Relaxed structures from a DFT study of an adatom of Pd on free-standing monolayer InSe

They can include metastable forms and reference structures, such as a clean host or a free molecule. Learned potentials proposed many of the starting structures, and made any amorphous part.

A slab (In72PdSe72, charge -2), relaxed in HSE06:
145
Lattice="24.2335 0 0 -12.1167 20.9868 0 0 0 21" pbc="T T F"
Se -10.023 19.737 7.429
Se 4.013 2.313 7.542
Se 8.07 2.323 7.496
Se 12.12 2.322 7.501
Se 16.178 2.324 7.526
Se -0.028 2.399 7.467
Se 6.05 5.821 7.493
Se 10.096 5.82 7.49
Se 14.141 5.819 7.499
Se 18.184 5.816 7.532
Se 2.014 5.852 7.516
Se -4.04 9.331 7.518
Se -0.005 9.337 7.519
Se 4.039 9.341 7.496
Se 8.078 9.325 7.499
Se 12.116 9.32 7.503
Se 16.156 9.324 7.51
Se -6.064 12.829 7.521
Se -2.024 12.833 7.522
Se 2.025 12.835 7.519
Se 6.067 12.84 7.509
Se 10.11 12.83 7.528
Se 14.124 12.829 7.533
Se -4.051 16.324 7.527
Se 0.002 16.326 7.517
Se 4.06 16.322 7.537
Se -2.019 19.814 7.504
Se 2.021 19.816 7.511
Se 6.029 19.779 7.473
Se 20.219 2.298 7.611
Se -2.027 5.82 7.556
Se -8.111 16.323 7.606
Se -6.062 19.813 7.554
Se 8.142 16.365 7.665
Se 12.093 16.357 7.694
Se 10.126 19.832 7.652
In 10.092 3.484 8.745
In 8.071 6.985 8.741
In 12.119 6.982 8.746
In 0.156 0.04 8.816
In 1.968 3.497 8.766
In 6.041 3.483 8.755
In 14.153 3.48 8.755
In 18.204 3.475 8.807
In -4.034 6.994 8.785
In -0.014 6.996 8.781
In 4.036 7.004 8.751
In 16.162 6.984 8.76
In -6.059 10.495 8.767
In -2.024 10.497 8.773
In 2.02 10.5 8.763
In 6.06 10.507 8.75
In 10.098 10.495 8.759
In 14.133 10.492 8.762
In -4.048 13.996 8.779
In 0.003 13.997 8.769
In 4.052 14 8.781
In 8.09 13.992 8.8
In 12.113 13.989 8.833
In 16.147 13.976 8.804
In -6.068 17.483 8.815
In -2.023 17.489 8.769
In 2.035 17.49 8.772
In 6.063 17.521 8.837
In -8.133 20.947 8.787
In -4.035 20.982 8.768
In 0.006 20.973 8.759
In 4.073 20.958 8.773
In 22.232 3.459 8.867
In -10.103 17.546 8.908
In 8.031 20.918 8.925
In 10.117 17.589 9.014
In 23.476 0.416 11.446
In 10.088 3.48 11.543
In 4.036 7.01 11.547
In 8.067 6.975 11.539
In 12.115 6.974 11.543
In 6.048 10.487 11.548
In 1.979 3.523 11.565
In 6.037 3.479 11.551
In 14.144 3.478 11.552
In 18.181 3.498 11.605
In -4.05 7.026 11.582
In -0.004 7.024 11.581
In 16.156 6.99 11.556
In -6.061 10.499 11.565
In -2.023 10.509 11.572
In 2.025 10.512 11.562
In 10.091 10.47 11.557
In 14.138 10.471 11.56
In 8.058 13.947 11.588
In 12.118 13.929 11.627
In -4.046 14.001 11.58
In 0.004 14.004 11.568
In 4.055 14.01 11.581
In 16.153 13.966 11.596
In -6.084 17.485 11.612
In -2.022 17.491 11.569
In 2.04 17.495 11.572
In 6.106 17.556 11.643
In -8.208 20.955 11.592
In -4.044 20.978 11.561
In 0.013 20.974 11.556
In 4.118 20.958 11.575
In 20.593 0.089 11.72
In -2.03 3.555 11.679
In -10.148 17.585 11.726
In 10.137 17.574 11.838
Se 4.02 2.343 12.792
Se 8.073 2.333 12.806
Se 12.109 2.328 12.799
Se 16.137 2.325 12.819
Se 6.053 5.823 12.795
Se 10.091 5.815 12.793
Se 14.129 5.818 12.801
Se 2.037 5.883 12.813
Se 18.159 5.862 12.832
Se 4.038 9.333 12.812
Se 8.064 9.299 12.795
Se 12.113 9.295 12.803
Se 16.157 9.317 12.814
Se -4.046 9.363 12.832
Se 0.007 9.369 12.824
Se -6.043 12.809 12.838
Se -2.015 12.842 12.822
Se 2.021 12.839 12.818
Se 6.032 12.778 12.838
Se 10.076 12.758 12.85
Se -8.062 16.262 12.843
Se -4.028 16.325 12.836
Se 0.003 16.332 12.817
Se 4.04 16.33 12.833
Se -6.06 19.844 12.795
Se -2.013 19.823 12.816
Se 2.028 19.829 12.807
Se 6.101 19.877 12.848
Se 20.159 2.449 12.949
Se -2.033 5.95 12.874
Se 14.156 12.758 12.856
Se 8.033 16.211 12.857
Se 12.156 16.191 12.935
Se 0.03 2.528 12.959
Pd 12.019 19.505 13.105
Se -9.8 19.691 13.216
Se 9.638 19.449 13.571

A slab (In72PdSe72, charge -2), relaxed in HSE06:
145
Lattice="24.2335 0 0 -12.1167 20.9868 0 0 0 21" pbc="T T F"
Se -0.031 2.44 7.43
Se 8.07 2.327 7.502
Se 12.118 2.331 7.508
Se 16.169 2.338 7.535
Se 6.051 5.825 7.503
Se 10.093 5.831 7.499
Se 14.133 5.831 7.511
Se 18.176 5.815 7.54
Se -4.036 9.319 7.53
Se -0.001 9.315 7.535
Se 4.037 9.33 7.512
Se 8.075 9.334 7.509
Se 12.114 9.335 7.508
Se 16.157 9.328 7.518
Se -6.054 12.821 7.527
Se -2.012 12.816 7.531
Se 2.027 12.824 7.526
Se 6.06 12.828 7.521
Se 10.105 12.847 7.536
Se 14.132 12.838 7.542
Se -4.03 16.313 7.529
Se 0.014 16.321 7.528
Se 4.052 16.34 7.546
Se 8.031 16.318 7.483
Se -10.05 19.764 7.478
Se -6.039 19.803 7.525
Se -2.005 19.812 7.506
Se 2.04 19.819 7.517
Se 4.013 2.316 7.55
Se -2.033 5.798 7.615
Se 2.015 5.829 7.561
Se -8.088 16.32 7.566
Se 12.103 16.36 7.618
Se 20.216 2.294 7.7
Se 10.128 19.84 7.66
Se 6.129 19.853 7.671
In 10.089 3.494 8.75
In 16.165 0.008 8.808
In 0.116 0.122 8.827
In 1.959 3.468 8.793
In 6.04 3.488 8.763
In 14.142 3.495 8.767
In 18.176 3.494 8.841
In -0.007 6.989 8.823
In 4.041 7 8.776
In 8.068 6.997 8.753
In 12.111 7.002 8.754
In 16.157 6.992 8.771
In 20.18 6.993 8.812
In -6.055 10.49 8.776
In -2.017 10.482 8.787
In 2.021 10.489 8.778
In 6.054 10.504 8.768
In 10.094 10.515 8.764
In 14.133 10.503 8.769
In -8.074 13.996 8.795
In -4.035 13.984 8.782
In 0.01 13.988 8.778
In 4.051 14.002 8.781
In 8.075 14.035 8.782
In 12.115 14.027 8.816
In -6.062 17.475 8.791
In -2.01 17.484 8.772
In 2.036 17.494 8.79
In 6.093 17.475 8.845
In -8.1 20.941 8.777
In -4.03 20.978 8.761
In 0.015 20.979 8.759
In -1.967 3.461 8.916
In 10.02 17.483 8.932
In 14.112 17.524 8.876
In 8.178 20.952 9.017
In 10.078 3.497 11.547
In 12.105 20.113 11.451
In 16.109 0.003 11.595
In 1.931 3.4 11.598
In 6.036 3.487 11.559
In 14.116 3.502 11.565
In 18.125 3.527 11.634
In -0.013 6.972 11.62
In 4.033 6.994 11.569
In 8.062 6.995 11.551
In 12.101 7.003 11.551
In 16.141 7.006 11.569
In 20.176 7.002 11.605
In -6.051 10.486 11.574
In -2.011 10.48 11.588
In 2.023 10.488 11.578
In 6.057 10.509 11.565
In 10.088 10.507 11.561
In 14.135 10.493 11.566
In -8.053 13.965 11.592
In -4.023 13.978 11.581
In 0.017 13.986 11.576
In 4.058 14.003 11.581
In 12.124 13.993 11.614
In 8.095 14.071 11.584
In -6.034 17.469 11.591
In -1.998 17.482 11.571
In 2.047 17.492 11.59
In -8.072 20.938 11.577
In -4.024 20.975 11.556
In -0.008 20.979 11.557
In -1.958 3.397 11.734
In -10.054 17.452 11.687
In 6.143 17.495 11.651
In 10.381 17.784 11.726
In 8.17 20.979 11.84
Se 4.043 2.309 12.801
Se 8.073 2.329 12.804
Se 12.089 2.333 12.804
Se 2.043 5.815 12.802
Se 6.06 5.823 12.814
Se 10.085 5.829 12.801
Se 14.11 5.84 12.812
Se -2.061 5.867 12.849
Se -4.042 9.345 12.847
Se 0.011 9.333 12.844
Se 4.048 9.33 12.824
Se 8.074 9.32 12.809
Se 12.107 9.325 12.811
Se 16.151 9.331 12.824
Se -6.028 12.799 12.841
Se -2 12.818 12.831
Se 2.032 12.821 12.826
Se 6.073 12.827 12.816
Se 10.085 12.81 12.827
Se 14.161 12.791 12.841
Se -3.996 16.305 12.833
Se 0.015 16.315 12.827
Se 4.049 16.319 12.841
Se -6 19.807 12.824
Se -2.012 19.815 12.821
Se 1.968 19.819 12.847
Se 16.09 2.344 12.858
Se 20.102 2.428 12.943
Se 18.131 5.877 12.865
Se -7.98 16.25 12.883
Se 8.152 16.33 12.855
Se 5.941 19.836 12.864
Se 12.204 16.229 12.962
Se -9.909 19.747 12.97
Pd 22.906 0.657 13.104
Se 0.043 2.653 13.223
Se 9.549 19.61 13.57

A slab (In72PdSe72, charge +2), relaxed in r2SCAN+rVV10:
145
Lattice="24.0428 0 0 -12.0214 20.8217 0 0 0 21" pbc="T T F"
Se 4.022 2.303 7.712
Se 8.019 2.312 7.717
Se 12.024 2.309 7.717
Se 16.022 2.299 7.723
Se -1.992 5.782 7.747
Se 2.004 5.802 7.716
Se 6.007 5.781 7.735
Se 18.047 5.797 7.749
Se 0.008 9.249 7.75
Se 4.009 9.262 7.712
Se 16.034 9.259 7.741
Se 2.018 12.723 7.742
Se 6.009 12.731 7.716
Se 14.033 12.726 7.738
Se 4.02 16.202 7.741
Se 8 16.198 7.726
Se 12.045 16.201 7.745
Se -10.013 19.673 7.736
Se -6.014 19.674 7.75
Se -2 19.678 7.747
Se 2.014 19.673 7.739
Se 6.03 19.677 7.748
Se -0.015 2.302 7.789
Se 20.07 2.303 7.761
Se 10.025 5.778 7.754
Se 14.038 5.781 7.754
Se -4.006 9.248 7.762
Se 8.013 9.264 7.755
Se 12.035 9.262 7.752
Se -6.018 12.721 7.756
Se -2.001 12.718 7.791
Se 10.024 12.738 7.754
Se -8.02 16.198 7.761
Se -4.013 16.199 7.793
Se 0.011 16.201 7.791
Se 10.029 19.701 7.763
In 18.034 3.458 8.95
In 10.015 17.359 8.948
In 4.004 0.009 9.022
In 8.013 0.014 9.014
In 12.033 0.009 9.014
In 20.036 -0.001 9.05
In 10.021 3.449 9.003
In -2 3.492 9.048
In 2.029 3.483 8.955
In 6.018 3.461 8.998
In 14.02 3.455 9.001
In -3.986 6.936 9.03
In 0.01 6.937 9.023
In 8.009 6.937 8.995
In 12.029 6.942 9.006
In 16.038 6.95 9.014
In 4.008 6.957 8.994
In -1.994 10.387 9.029
In 2.019 10.407 9.013
In 5.994 10.426 9.002
In 10.024 10.418 9.005
In 14.04 10.421 9.021
In 18.031 10.407 9.029
In -4.022 13.872 9.028
In 0.025 13.87 9.02
In 4.02 13.887 9.013
In 8 13.885 9
In 12.038 13.886 9.013
In 16.023 13.883 9.028
In -10.01 17.376 9.031
In -6.03 17.372 9.029
In -2.001 17.377 9.021
In 2.034 17.37 9.02
In 6.013 17.365 9.022
In -11.991 20.808 9.049
In 4.016 20.818 9.022
In 2.076 3.517 11.726
In 17.96 3.48 11.727
In 10.001 17.287 11.724
In 4.011 0.016 11.811
In 8.015 0.014 11.8
In 12.029 0.009 11.8
In 6.03 3.466 11.786
In 10.019 3.451 11.791
In 14.001 3.459 11.791
In -2.047 3.559 11.837
In -3.995 6.939 11.821
In 0.019 6.942 11.812
In 8.014 6.94 11.786
In 12.026 6.945 11.795
In 4.022 6.968 11.781
In 16.028 6.954 11.806
In -1.995 10.384 11.816
In 2.02 10.408 11.799
In 5.996 10.424 11.79
In 10.025 10.413 11.794
In 14.037 10.419 11.808
In 18.028 10.407 11.815
In -4.024 13.87 11.819
In 0.023 13.869 11.812
In 4.019 13.886 11.8
In 7.995 13.868 11.79
In 12.037 13.876 11.804
In 16.022 13.879 11.815
In -10.012 17.365 11.821
In -6.032 17.372 11.817
In -2.003 17.376 11.812
In 2.033 17.37 11.808
In 6.01 17.362 11.809
In -11.961 20.733 11.839
In 4.009 20.817 11.809
In 7.977 20.796 11.837
Se 6.014 5.787 13.046
Se 10.02 5.779 13.04
Se 8.012 9.259 13.038
Se -4.012 16.201 13.05
Se 0.011 16.2 13.04
Pd 22.176 1.227 13.104
Se 4.02 2.335 13.069
Se 8.019 2.32 13.083
Se 12.017 2.314 13.087
Se 16.016 2.319 13.063
Se -1.983 5.817 13.142
Se 2.035 5.796 13.064
Se 14.027 5.778 13.053
Se 18.036 5.758 13.054
Se -4.01 9.249 13.088
Se 0.02 9.252 13.083
Se 4.017 9.26 13.085
Se 12.026 9.257 13.061
Se 16.029 9.252 13.094
Se -6.021 12.718 13.091
Se -1.999 12.717 13.051
Se 2.022 12.72 13.078
Se 6.011 12.724 13.085
Se 10.016 12.731 13.05
Se 14.024 12.725 13.096
Se -8.021 16.193 13.09
Se 4.018 16.194 13.083
Se 8.018 16.187 13.058
Se 12.003 16.209 13.056
Se -9.978 19.661 13.149
Se -6.007 19.682 13.084
Se -2.001 19.683 13.075
Se 2.004 19.674 13.086
Se 5.994 19.659 13.125
Se 19.894 2.355 13.21
Se 9.979 19.515 13.217
Se 0.215 2.447 13.288

A slab (In72PdSe72, charge +1, net moment 1 μB), relaxed in rev-vdW-DF2:
145
Lattice="24.2958 0 0 -12.1479 21.0408 0 0 0 21" pbc="T T F"
Se 4.065 2.332 7.642
Se 8.105 2.336 7.64
Se 12.143 2.335 7.637
Se 16.174 2.325 7.623
Se 20.258 2.326 7.631
Se 6.082 5.85 7.635
Se 10.129 5.847 7.643
Se 14.174 5.849 7.647
Se -2.021 5.867 7.635
Se 2.028 5.862 7.642
Se 18.227 5.868 7.645
Se 4.05 9.358 7.642
Se 8.103 9.356 7.644
Se 2.016 12.855 7.649
Se 6.069 12.856 7.64
Se 10.127 12.858 7.649
Se 4.035 16.357 7.639
Se 8.076 16.351 7.625
Se 12.17 16.358 7.647
Se -10.103 19.864 7.636
Se -2.031 19.866 7.647
Se 2.011 19.863 7.638
Se 6.06 19.863 7.627
Se 10.119 19.887 7.633
Se -0.008 2.334 7.667
Se -4.05 9.356 7.667
Se -0.002 9.355 7.658
Se 12.153 9.355 7.652
Se 16.198 9.357 7.66
Se -6.075 12.858 7.665
Se -2.031 12.857 7.66
Se 14.177 12.857 7.661
Se -8.096 16.362 7.667
Se -4.054 16.361 7.66
Se -0.01 16.359 7.651
Se -6.072 19.868 7.657
In 18.207 3.505 8.85
In 4.062 0 8.943
In 8.104 0.003 8.94
In 12.139 -0.001 8.932
In -2.034 3.537 8.899
In 2.046 3.52 8.891
In 6.094 3.518 8.929
In 10.125 3.51 8.933
In 14.157 3.509 8.927
In -4.043 7.025 8.948
In 0.006 7.025 8.942
In 4.069 7.026 8.93
In 8.107 7.019 8.932
In 12.147 7.017 8.939
In 16.188 7.021 8.942
In 2.03 10.523 8.942
In 6.078 10.52 8.935
In 10.126 10.517 8.94
In -0.004 14.025 8.947
In 4.043 14.02 8.934
In 8.093 14.012 8.93
In 12.149 14.015 8.945
In -10.111 17.534 8.95
In -2.028 17.532 8.946
In 2.013 17.527 8.935
In 6.054 17.523 8.924
In 10.114 17.522 8.853
In -12.126 21.018 8.9
In 4.03 21.029 8.922
In 8.073 21.026 8.909
In -6.077 10.525 8.957
In -2.023 10.527 8.955
In 14.171 10.52 8.952
In -8.097 14.022 8.957
In -4.051 14.027 8.956
In -6.068 17.532 8.954
In 8.102 0.004 11.747
In 12.134 -0.002 11.739
In 2.088 3.544 11.688
In 6.108 3.524 11.735
In 10.129 3.512 11.741
In 14.152 3.51 11.735
In 18.148 3.53 11.652
In 22.175 3.618 11.71
In 4.082 7.035 11.736
In 8.113 7.022 11.74
In 12.149 7.019 11.746
In 2.03 10.521 11.749
In 6.082 10.522 11.743
In 10.128 10.518 11.748
In 4.04 14.016 11.741
In 8.091 14.007 11.738
In 2.011 17.526 11.743
In 6.046 17.51 11.731
In 10.104 17.459 11.656
In 12.196 20.903 11.711
In 4.016 21.029 11.73
In 8.008 20.988 11.71
In 4.066 0.011 11.751
In -4.049 7.028 11.76
In 0.017 7.022 11.751
In 16.188 7.019 11.751
In -6.078 10.524 11.763
In -2.023 10.524 11.761
In 14.17 10.519 11.761
In -8.098 14.022 11.764
In -4.052 14.026 11.764
In -0.005 14.024 11.754
In 12.147 14.017 11.753
In -10.111 17.527 11.761
In -6.071 17.534 11.761
In -2.03 17.532 11.753
Pd 22.548 1.331 13.02
Se 8.109 2.342 13.037
Se 12.147 2.334 13.035
Se 16.199 2.336 13.009
Se 4.074 2.357 13.021
Se 10.129 5.846 13.035
Se 14.174 5.839 13.036
Se 18.23 5.812 13.02
Se 2.053 5.857 13.022
Se 6.09 5.854 13.033
Se 0.005 9.348 13.044
Se 4.058 9.358 13.039
Se 8.103 9.355 13.036
Se 12.148 9.351 13.046
Se 2.021 12.853 13.042
Se 6.07 12.859 13.037
Se 10.119 12.861 13.038
Se -0.006 16.362 13.043
Se 4.036 16.352 13.033
Se 8.097 16.367 13.012
Se 12.123 16.389 13.022
Se 6.024 19.843 13.038
Se -6.074 19.879 13.044
Se -2.03 19.872 13.04
Se 2.008 19.868 13.032
Se 20.136 2.293 13.105
Se -2.013 5.859 13.079
Se 16.198 9.345 13.052
Se -4.05 9.35 13.054
Se -6.076 12.857 13.058
Se -2.026 12.856 13.053
Se 14.168 12.862 13.053
Se -8.1 16.365 13.055
Se -4.052 16.365 13.052
Se 10.031 19.8 13.106
Se -10.104 19.875 13.079
Se 0.284 2.501 13.377

A slab (In72PdSe72), relaxed in rev-vdW-DF2:
145
Lattice="24.2958 0 0 -12.1479 21.0408 0 0 0 21" pbc="T T F"
Se 4.058 2.322 7.724
Se 8.1 2.333 7.713
Se 12.148 2.333 7.713
Se 16.191 2.322 7.725
Se 6.071 5.843 7.709
Se 10.124 5.842 7.703
Se 14.177 5.843 7.709
Se 2.015 5.86 7.724
Se 18.232 5.858 7.725
Se -4.046 9.347 7.741
Se -0.003 9.347 7.742
Se 4.046 9.355 7.713
Se 8.097 9.353 7.703
Se 12.15 9.353 7.703
Se 16.202 9.355 7.713
Se -6.071 12.86 7.727
Se -2.024 12.858 7.733
Se 2.022 12.86 7.727
Se 6.069 12.86 7.713
Se 10.124 12.863 7.709
Se 14.178 12.86 7.713
Se -8.1 16.37 7.741
Se -4.049 16.365 7.733
Se 0.001 16.365 7.733
Se 4.052 16.37 7.741
Se 8.082 16.367 7.724
Se 12.166 16.367 7.724
Se -10.127 19.874 7.749
Se -6.079 19.871 7.741
Se -2.024 19.869 7.727
Se 2.031 19.871 7.741
Se -0.034 2.318 7.818
Se 20.28 2.319 7.818
Se -2.024 5.839 7.75
Se 6.08 19.875 7.752
Se 10.124 19.91 7.818
In 8.102 0.002 9.015
In 12.146 0.002 9.015
In 2.036 3.513 8.982
In 6.081 3.508 9.006
In 10.124 3.507 8.999
In 14.166 3.508 9.005
In 18.211 3.513 8.986
In -4.043 7.014 9.04
In -0.006 7.014 9.041
In 4.054 7.019 9.006
In 8.1 7.014 8.992
In 12.148 7.014 8.992
In 16.193 7.019 9.006
In -6.076 10.522 9.015
In -2.024 10.523 9.028
In 2.028 10.522 9.015
In 6.074 10.52 8.999
In 10.124 10.52 8.992
In 14.173 10.52 8.999
In -8.099 14.024 9.015
In -4.049 14.027 9.022
In 0 14.027 9.022
In 4.05 14.024 9.015
In 8.097 14.021 9.005
In 12.151 14.021 9.005
In -10.119 17.539 9.04
In -6.071 17.532 9.028
In -2.024 17.534 9.022
In 2.023 17.533 9.028
In 6.071 17.539 9.041
In 10.124 17.521 8.985
In -8.101 21.035 9.04
In 4.052 21.036 9.041
In -2.025 3.543 9.118
In -12.116 21.022 9.118
In 8.069 21.024 9.119
In 8.106 0.003 11.821
In 12.141 0.002 11.821
In 2.07 3.533 11.773
In 6.091 3.51 11.812
In 10.124 3.509 11.805
In 14.156 3.51 11.811
In 18.178 3.532 11.778
In 4.061 7.027 11.812
In 8.103 7.016 11.798
In 12.145 7.016 11.798
In 16.186 7.026 11.812
In -2.024 10.525 11.834
In 2.031 10.525 11.821
In 6.077 10.519 11.805
In 10.124 10.516 11.798
In 14.171 10.519 11.805
In 18.217 10.525 11.821
In -4.048 14.027 11.828
In 0 14.027 11.828
In 4.048 14.02 11.821
In 8.093 14.011 11.811
In 12.154 14.011 11.811
In 16.199 14.02 11.821
In -6.07 17.532 11.834
In -2.024 17.533 11.828
In 2.021 17.532 11.834
In 10.124 17.483 11.776
In 4.059 0.002 11.851
In 16.187 0.002 11.852
In -2.025 3.6 11.932
In -4.056 7.022 11.851
In 0.007 7.021 11.852
In -10.119 17.524 11.851
In 6.071 17.524 11.852
In -12.065 20.993 11.932
In 8.02 20.996 11.932
Pd 22.284 1.171 13.014
Se 8.109 2.342 13.106
Se 12.138 2.342 13.106
Se 4.071 2.355 13.106
Se 16.175 2.355 13.108
Se 10.124 5.848 13.091
Se 2.051 5.855 13.106
Se 6.085 5.851 13.095
Se 14.163 5.851 13.095
Se 18.197 5.855 13.107
Se 8.102 9.35 13.091
Se 12.145 9.35 13.091
Se -4.057 9.368 13.122
Se 0.008 9.367 13.122
Se 4.059 9.358 13.106
Se 16.189 9.358 13.106
Se 6.073 12.847 13.106
Se 10.124 12.846 13.095
Se 14.174 12.847 13.106
Se -6.074 12.858 13.115
Se -2.024 12.862 13.121
Se 2.025 12.858 13.115
Se -8.088 16.35 13.121
Se 8.103 16.337 13.107
Se 12.145 16.338 13.107
Se -4.045 16.363 13.121
Se -0.003 16.363 13.121
Se 4.04 16.35 13.122
Se -6.056 19.871 13.121
Se -2.025 19.872 13.115
Se 2.007 19.871 13.122
Se -2.025 5.916 13.201
Se -10.061 19.835 13.202
Se 6.013 19.837 13.199
Se 0.183 2.447 13.297
Se 20.067 2.434 13.293
Se 10.114 19.665 13.294

A slab (In72PdSe72, charge -1, net moment 1 μB), relaxed in rev-vdW-DF2:
145
Lattice="24.2958 0 0 -12.1479 21.0408 0 0 0 21" pbc="T T F"
Se -0.004 2.339 7.747
Se 8.09 2.341 7.707
Se 12.143 2.341 7.701
Se 16.197 2.341 7.705
Se 4.035 2.357 7.723
Se 20.253 2.358 7.72
Se -2.025 5.847 7.737
Se 2.018 5.846 7.738
Se 6.066 5.854 7.71
Se 10.117 5.851 7.7
Se 14.17 5.852 7.699
Se 18.221 5.854 7.708
Se -4.051 9.36 7.722
Se -0.004 9.357 7.728
Se 4.043 9.359 7.723
Se 8.09 9.359 7.71
Se 12.144 9.362 7.706
Se 16.198 9.36 7.71
Se -6.081 12.87 7.739
Se -2.029 12.865 7.73
Se 2.021 12.865 7.73
Se 6.072 12.869 7.739
Se 10.102 12.867 7.724
Se 14.185 12.867 7.724
Se -4.059 16.371 7.741
Se -0.004 16.368 7.724
Se 4.051 16.371 7.74
Se 8.099 16.374 7.75
Se -6.072 19.862 7.724
Se -2.028 19.872 7.711
Se 2.019 19.872 7.71
Se 6.063 19.861 7.723
Se -8.107 16.374 7.751
Se 12.144 16.409 7.819
Se -10.16 19.858 7.819
Se 10.153 19.858 7.819
In 4.055 0.012 8.986
In 8.101 0.006 9.004
In 12.144 0.006 8.996
In 16.187 0.006 9.003
In 20.232 0.012 8.983
In -2.022 3.513 9.036
In 2.014 3.513 9.038
In 6.073 3.518 9.003
In 10.119 3.513 8.989
In 14.168 3.513 8.988
In 18.214 3.518 9.001
In -4.056 7.021 9.01
In -0.004 7.023 9.023
In 4.048 7.021 9.011
In 8.094 7.019 8.995
In 12.144 7.019 8.988
In 16.193 7.02 8.994
In -6.078 10.524 9.012
In -2.028 10.527 9.017
In 2.02 10.527 9.018
In 6.07 10.524 9.012
In 10.117 10.52 9.003
In 14.17 10.52 9.002
In -8.099 14.039 9.04
In -4.051 14.032 9.026
In -0.004 14.033 9.018
In 4.043 14.032 9.026
In 8.091 14.039 9.04
In 12.144 14.022 8.986
In -6.082 17.534 9.041
In -2.026 17.541 9.013
In 2.018 17.541 9.013
In 6.074 17.534 9.04
In -0.004 0.043 9.121
In -10.096 17.522 9.122
In 10.088 17.522 9.122
In 4.089 0.033 11.78
In 8.111 0.009 11.812
In 12.144 0.008 11.805
In 16.177 0.009 11.811
In 20.199 0.034 11.778
In -2.036 3.522 11.849
In 6.081 3.527 11.811
In 10.123 3.515 11.797
In 14.165 3.515 11.796
In 18.207 3.527 11.809
In -0.004 7.025 11.831
In 4.051 7.024 11.819
In 8.097 7.018 11.804
In 12.144 7.015 11.796
In 16.191 7.018 11.803
In 20.236 7.025 11.818
In -2.028 10.527 11.826
In 2.02 10.527 11.826
In 6.069 10.519 11.82
In 10.113 10.51 11.811
In 14.174 10.509 11.811
In 18.219 10.519 11.82
In -4.05 14.031 11.834
In -0.004 14.033 11.827
In 4.042 14.031 11.834
In 12.144 13.982 11.78
In -2.022 17.542 11.821
In 2.014 17.543 11.821
In -0.005 0.101 11.938
In 2.027 3.521 11.852
In 8.091 14.023 11.853
In 16.196 14.023 11.853
In -10.047 17.493 11.94
In -6.069 17.543 11.854
In 6.06 17.543 11.854
In 10.04 17.495 11.939
Pd 12.145 18.707 13.017
Se 12.144 2.347 13.09
Se 4.072 2.358 13.108
Se 8.105 2.351 13.094
Se 16.183 2.351 13.092
Se 20.216 2.358 13.106
Se 10.122 5.849 13.089
Se 14.166 5.849 13.088
Se -2.037 5.869 13.119
Se 2.028 5.869 13.12
Se 6.079 5.859 13.105
Se 18.209 5.859 13.104
Se 8.093 9.345 13.105
Se 12.144 9.344 13.093
Se 16.195 9.345 13.104
Se -4.053 9.357 13.113
Se -0.004 9.363 13.118
Se 4.045 9.357 13.113
Se -6.067 12.848 13.122
Se 6.059 12.848 13.122
Se 10.122 12.834 13.108
Se 14.166 12.834 13.108
Se -2.025 12.862 13.119
Se 2.016 12.862 13.119
Se -4.034 16.369 13.122
Se -0.004 16.371 13.115
Se 4.026 16.37 13.121
Se -6.055 19.896 13.109
Se -2.018 19.882 13.106
Se 2.01 19.882 13.106
Se 6.048 19.896 13.108
Se -0.005 2.421 13.201
Se -8.039 16.334 13.204
Se 8.031 16.334 13.203
Se 12.144 16.157 13.301
Se -9.945 19.986 13.299
Se 9.937 19.986 13.298
